Relaxed surfaces of BaO3 (P-421m)

Miller indices refer to the conventional cell with roughly a = 5.6 Å, c = 3.8 Å. A slab's termination, or an adsorbate's site, needn't be the most stable one. Unless it was free, the lattice is the bulk crystal's, which may come from another functional.

A (201) slab (10 Ba and 30 O atoms), relaxed in r2SCAN with the first 14 atoms held:
40
Lattice="5.6301 0 0 0 9.252 0 0 0 26.9005" pbc="T T F"
O 0 3.37 12.299
O 3.672 6.678 12.368
O 4.773 2.219 12.496
Ba 2.815 4.113 12.869
Ba 0 8.739 12.869
O 1.958 1.381 13.242
O 2.815 0.23 13.439
O 0.857 6.174 13.37
O 0 6.283 14.533
O 3.672 0.339 14.602
O 4.773 5.132 14.73
Ba 0 2.4 15.103
Ba 2.815 7.026 15.103
O 1.958 4.294 15.476
O 5.064 0.484 7.8
O 3.826 0.774 8.2
Ba 5.371 3.364 8.265
O 4.973 5.771 8.251
Ba 3.154 7.198 8.291
O 1.934 4.752 8.811
O 2.75 3.591 9.001
O 0.291 9.171 9.352
O 4.899 8.755 10.133
O 3.61 3.675 10.183
Ba 2.717 1.222 10.622
Ba 0.095 5.867 10.633
O 2.075 7.764 10.915
O 0.824 3.244 11.12
O 2.87 6.579 11.173
O 2.789 3.129 15.65
O 0.843 9.141 15.644
O 3.661 3.194 16.78
O 5.594 9.218 16.803
O 4.748 8.103 16.94
Ba 2.741 0.712 17.388
Ba 5.607 5.347 17.454
O 0.772 2.764 17.72
O 2.765 6.143 17.702
O 2.006 7.293 17.675
O 5.626 2.928 18.798

A (201) slab (10 Ba and 30 O atoms), relaxed in r2SCAN with the first 14 atoms held:
40
Lattice="5.6301 0 0 0 9.252 0 0 0 26.9005" pbc="T T F"
O 0 3.37 12.299
O 3.672 6.678 12.368
O 4.773 2.219 12.496
Ba 2.815 4.113 12.869
Ba 0 8.739 12.869
O 1.958 1.381 13.242
O 2.815 0.23 13.439
O 0.857 6.174 13.37
O 0 6.283 14.533
O 3.672 0.339 14.602
O 4.773 5.132 14.73
Ba 0 2.4 15.103
Ba 2.815 7.026 15.103
O 1.958 4.294 15.476
O 5.064 0.486 7.798
O 3.826 0.771 8.202
Ba 5.373 3.362 8.269
O 4.974 5.768 8.253
Ba 3.156 7.199 8.293
O 1.937 4.75 8.809
O 2.749 3.588 9
O 0.293 9.159 9.345
O 4.899 8.754 10.129
O 3.61 3.673 10.182
Ba 2.718 1.22 10.629
Ba 0.096 5.867 10.637
O 2.077 7.763 10.911
O 0.822 3.244 11.118
O 2.872 6.578 11.172
O 2.789 3.127 15.637
O 0.851 9.136 15.636
O 3.669 3.189 16.763
O 5.6 9.212 16.794
O 4.747 8.098 16.925
Ba 2.755 0.712 17.388
Ba 5.607 5.349 17.448
O 0.803 2.75 17.726
O 2.769 6.14 17.72
O 1.993 7.279 17.674
O 5.578 2.869 18.75

A (101) slab (8 Ba and 24 O atoms), relaxed in r2SCAN with the first 14 atoms held:
32
Lattice="5.6301 0 0 0 6.7211 0 0 0 27.3218" pbc="T T F"
Ba 0 4.01 11.355
O 4.773 6.71 11.911
O 0 1.14 12.108
O 2.815 4.521 12.139
O 1.958 5.672 12.336
Ba 2.815 1.652 12.892
O 3.672 4.237 13.272
O 0.857 3.429 14.05
Ba 0 6.015 14.43
O 4.773 1.994 14.986
O 0 3.145 15.183
O 2.815 6.526 15.214
O 1.958 0.956 15.411
Ba 2.815 3.657 15.967
O 0.794 6.448 7.963
Ba 5.626 2.186 8.392
O 4.887 4.81 8.845
O 2.834 2.473 8.992
O 0.02 6.023 9.111
O 1.986 3.595 9.278
Ba 2.779 6.21 9.728
O 3.673 2.109 10.128
O 0.847 1.451 10.969
O 3.662 6.216 16.353
O 0.858 5.558 17.194
Ba 5.594 1.457 17.593
O 4.801 4.072 18.044
O 2.835 1.644 18.211
O 0.019 5.194 18.33
O 2.072 2.857 18.477
Ba 2.811 5.481 18.93
O 3.609 1.219 19.359

A (201) slab (10 Ba and 30 O atoms), relaxed in r2SCAN:
40
Lattice="5.6301 0 0 0 9.252 0 0 0 25.8751" pbc="T T F"
O 5.135 8.765 8.019
O 0.657 0.174 8.059
O 3.422 3.909 8.212
Ba 5.319 5.309 8.286
Ba 2.975 1.543 8.396
O 2.89 6.902 8.697
O 1.716 7.516 8.671
O 0.836 3.159 9.117
O 3.518 6.81 9.958
O 5.609 3.293 10.261
O 4.725 2.162 10.442
Ba 0.038 8.743 10.649
Ba 2.75 4.117 10.738
O 1.996 1.364 11.039
O 0.795 6.152 11.126
O 2.846 0.218 11.229
O 5.574 6.282 12.294
O 3.678 0.298 12.42
O 4.678 5.164 12.471
Ba 2.759 7.07 12.911
Ba 5.574 2.356 12.964
O 1.863 4.262 13.404
O 0.863 9.128 13.456
O 2.759 3.144 13.581
O 0.031 9.208 14.647
O 3.61 3.274 14.749
O 4.811 8.062 14.836
Ba 5.565 5.309 15.137
Ba 2.853 0.682 15.226
O 1.91 7.264 15.433
O 2.793 6.132 15.614
O 0.703 2.616 15.917
O 3.651 6.267 16.758
O 4.531 1.91 17.204
O 0.075 2.524 17.178
Ba 0.16 7.883 17.479
Ba 2.504 4.117 17.589
O 0.606 5.517 17.663
O 3.472 0 17.816
O 2.32 0.661 17.856

A (211) slab (20 Ba and 60 O atoms), relaxed in r2SCAN with the first 28 atoms held:
80
Lattice="8.7676 0 0 -4.1567 12.7834 0 0 0 26.1818" pbc="T T F"
O 6.672 1.188 11.39
O 4.594 7.58 11.39
O 3.737 1.382 11.544
O 8.105 1.355 11.523
O 6.026 7.747 11.523
O 1.658 7.773 11.544
Ba 3.074 5.216 12.053
Ba 0.996 11.608 12.053
O 1.642 3.002 12.835
O -0.436 9.394 12.835
O 4.069 1.191 12.941
O 1.991 7.582 12.941
Ba 1.537 0.128 13.091
O 5.606 5.308 13.122
Ba -0.541 6.52 13.091
O 3.528 11.7 13.122
O -0.558 3.796 13.466
O -2.637 10.188 13.466
O 0.874 3.963 13.599
O 5.274 3.99 13.621
O -1.204 10.355 13.599
O 3.195 10.381 13.621
Ba 6.689 1.432 14.129
Ba 4.611 7.824 14.129
O 3.179 5.61 14.911
O 1.101 12.002 14.911
O 5.606 3.799 15.017
O 3.528 10.191 15.017
Ba 4.683 12.48 8.095
O 7.915 1.821 8.565
O 5.077 3.916 8.692
O 3.049 10.515 8.715
Ba 3.55 7.748 8.885
O 5.537 9.16 8.899
O 2.583 0.405 8.982
Ba 5.403 1.287 8.953
O 0.75 6.867 9.173
O 3.092 4.984 9.347
O 0.308 5.609 9.338
O 0.929 11.431 9.329
O 4.506 4.997 9.351
O -1.775 11.819 9.362
O 2.344 11.461 9.525
Ba -0.909 9.006 9.65
Ba 1.336 2.622 9.862
O 0.47 5.122 10.679
O 0.115 0.345 10.845
O -1.985 6.772 10.8
O -1.632 11.554 10.764
Ba 6.654 3.992 10.932
O 4.095 2.668 11.022
O 2.037 9.017 11.028
Ba 4.63 10.282 11.065
Ba 0.997 9.182 15.109
Ba 3.123 2.594 15.245
O 0.436 1.444 15.268
O -1.67 7.729 15.267
O -1.107 12.692 15.409
O 4.414 0.127 15.647
O 0.982 6.426 15.557
O 2.409 6.606 15.634
O 0.058 0.092 15.666
O -2.001 6.408 15.742
Ba -0.355 3.945 16.243
Ba -2.464 10.435 16.293
O 6.74 1.799 16.894
O 4.555 8.222 16.966
O -3.828 12.586 17.033
O -1.643 6.181 17.146
O 0.022 10.629 17.146
O 2.158 3.939 17.173
Ba 4.434 5.444 17.221
Ba 2.422 11.828 17.214
O -0.349 9.324 17.544
O 4.796 2.83 17.61
O 2.461 9.077 17.633
O 6.139 2.664 17.816
O 3.862 9.019 17.882
O 1.722 4.918 18.074
Ba 0.602 7.151 18.171

A (211) slab (20 Ba and 60 O atoms), relaxed in r2SCAN with the first 28 atoms held:
80
Lattice="8.7676 0 0 -4.1567 12.7834 0 0 0 26.1818" pbc="T T F"
O 6.672 1.188 11.39
O 4.594 7.58 11.39
O 3.737 1.382 11.544
O 8.105 1.355 11.523
O 6.026 7.747 11.523
O 1.658 7.773 11.544
Ba 3.074 5.216 12.053
Ba 0.996 11.608 12.053
O 1.642 3.002 12.835
O -0.436 9.394 12.835
O 4.069 1.191 12.941
O 1.991 7.582 12.941
Ba 1.537 0.128 13.091
O 5.606 5.308 13.122
Ba -0.541 6.52 13.091
O 3.528 11.7 13.122
O -0.558 3.796 13.466
O -2.637 10.188 13.466
O 0.874 3.963 13.599
O 5.274 3.99 13.621
O -1.204 10.355 13.599
O 3.195 10.381 13.621
Ba 6.689 1.432 14.129
Ba 4.611 7.824 14.129
O 3.179 5.61 14.911
O 1.101 12.002 14.911
O 5.606 3.799 15.017
O 3.528 10.191 15.017
Ba 4.694 12.48 8.099
O 7.914 1.821 8.566
O 5.086 3.926 8.681
O 3.05 10.515 8.708
Ba 3.553 7.753 8.889
O 5.548 9.171 8.907
O 2.581 0.413 8.988
Ba 5.403 1.288 8.959
O 0.726 6.793 9.166
O 3.101 4.99 9.334
O 0.931 11.422 9.324
O 4.514 4.991 9.362
O 0.27 5.547 9.383
O -1.753 11.822 9.359
O 2.344 11.459 9.517
Ba -0.894 8.99 9.656
Ba 1.338 2.638 9.864
O 0.452 5.097 10.745
O 0.114 0.349 10.842
O -1.986 6.774 10.799
O -1.626 11.556 10.759
Ba 6.66 3.995 10.932
O 4.089 2.67 11.023
O 2.037 9.02 11.026
Ba 4.638 10.279 11.063
Ba 0.995 9.179 15.112
Ba 3.119 2.592 15.244
O 0.44 1.446 15.261
O -1.669 7.737 15.265
O -1.111 12.689 15.399
O 4.408 0.124 15.645
O 0.984 6.427 15.563
O 2.412 6.606 15.635
O 0.059 0.098 15.667
O -1.997 6.415 15.743
Ba -0.355 3.952 16.24
Ba -2.46 10.432 16.3
O 6.745 1.806 16.905
O 4.555 8.223 16.967
O -3.828 12.599 17.031
O -1.641 6.191 17.146
O 0.02 10.635 17.149
O 2.157 3.936 17.173
Ba 4.44 5.434 17.217
Ba 2.415 11.827 17.219
O 4.774 2.804 17.602
O 2.458 9.078 17.629
O -0.351 9.329 17.551
O 6.132 2.725 17.767
O 3.863 9.04 17.866
O 1.722 4.921 18.068
Ba 0.604 7.155 18.18

A (210) slab (20 Ba and 60 O atoms), relaxed in r2SCAN with the first 28 atoms held:
80
Lattice="7.3418 0 0 0 12.5892 0 0 0 28.3892" pbc="T T F"
O 1.941 2.627 12.553
O 5.612 2.627 12.553
O 1.73 12.206 12.826
O 5.401 12.206 12.826
O 2.734 3.777 12.936
O 6.405 3.777 12.936
Ba 0 10.071 12.936
Ba 3.671 10.071 12.936
O 1.73 7.937 13.045
O 5.401 7.937 13.045
O 1.941 4.926 13.319
O 5.612 4.926 13.319
Ba 0 1.259 14.195
Ba 3.671 1.259 14.195
O 0.937 7.554 14.195
O 4.607 7.554 14.195
O 1.941 10.181 15.07
O 5.612 10.181 15.07
O 1.73 7.17 15.344
O 5.401 7.17 15.344
Ba 0 5.036 15.454
Ba 3.671 5.036 15.454
O 2.734 11.33 15.454
O 6.405 11.33 15.454
O 1.73 2.901 15.563
O 5.401 2.901 15.563
O 1.941 12.48 15.837
O 5.612 12.48 15.837
O 2.292 4.716 7.788
O 2.197 0.166 7.887
O 5.353 0.213 7.977
O 1.273 1.206 8.042
O 5.954 3.931 8.006
Ba 3.75 2.425 8.073
Ba 0.112 6.105 8.284
O 5.193 4.837 8.836
O 1.662 4.077 8.894
Ba 0.07 11.541 8.952
O 5.547 0.791 9.313
O 1.887 9.049 9.588
Ba 3.73 11.525 9.603
O 1.82 7.69 9.932
O 5.803 7.695 9.993
O 1.665 4.927 10.112
O 5.824 4.853 10.152
O 6.511 8.882 10.324
Ba 7.326 2.544 10.41
O 1.581 0.332 10.552
O 1.821 9.917 10.728
O 5.637 9.973 10.7
Ba 3.727 6.112 11.382
O 0.865 0.001 11.741
Ba 0.012 6.356 11.85
O 4.423 12.493 11.897
O 0.752 2.615 16.492
Ba 3.682 8.751 16.54
O 4.536 2.516 16.649
Ba 0.057 8.995 17.007
O 1.966 5.134 17.689
O 5.492 5.19 17.661
O 5.252 2.186 17.837
Ba 3.655 12.563 17.979
O 2.84 6.225 18.066
O 2.153 10.254 18.237
O 5.336 10.18 18.277
O 2.132 7.412 18.396
O 5.491 7.418 18.457
Ba 0.059 3.582 18.787
O 5.558 6.058 18.801
O 1.876 1.727 19.077
Ba 3.741 3.566 19.438
O 5.333 11.03 19.495
O 1.522 10.27 19.553
Ba 3.783 9.002 20.106
Ba 0.079 0.093 20.316
O 4.944 1.311 20.348
O 1.682 2.305 20.413
O 2.284 11.176 20.383
O 5.868 2.351 20.502
O 5.963 10.391 20.601
